Relaxed structures from a DFT study of gaseous CrF5; name: chromium pentafluoride

They can include metastable forms and fragments. An ion may have rearranged or come apart. Learned potentials proposed many of the starting structures.

The neutral form of CrF5 (1 Cr and 5 F atoms, doublet), relaxed in ωB97X-D3(BJ):
6
pbc="F F F"
Cr 0.008 0.031 -0.003
F -0.791 -0.635 1.32
F -1.527 0.311 -0.759
F 0.407 -1.016 -1.257
F 1.52 -0.342 0.757
F 0.383 1.651 -0.058

The cation of CrF5 (1 Cr and 5 F atoms, charge +1, singlet), relaxed in ωB97X-D3(BJ):
6
pbc="F F F"
Cr 0.365 -0.069 0.175
F -0.783 -0.705 1.148
F -2.072 0.477 -0.981
F 0.359 -0.938 -1.208
F 1.806 -0.313 0.905
F 0.324 1.547 -0.039

The anion of CrF5 (1 Cr and 5 F atoms, charge -1, triplet), relaxed in ωB97X-D3(BJ):
6
pbc="F F F"
Cr 0 0 0
F -0.826 -0.634 1.387
F -1.61 0.329 -0.812
F 0.443 -1.053 -1.305
F 1.611 -0.331 0.81
F 0.383 1.689 -0.08
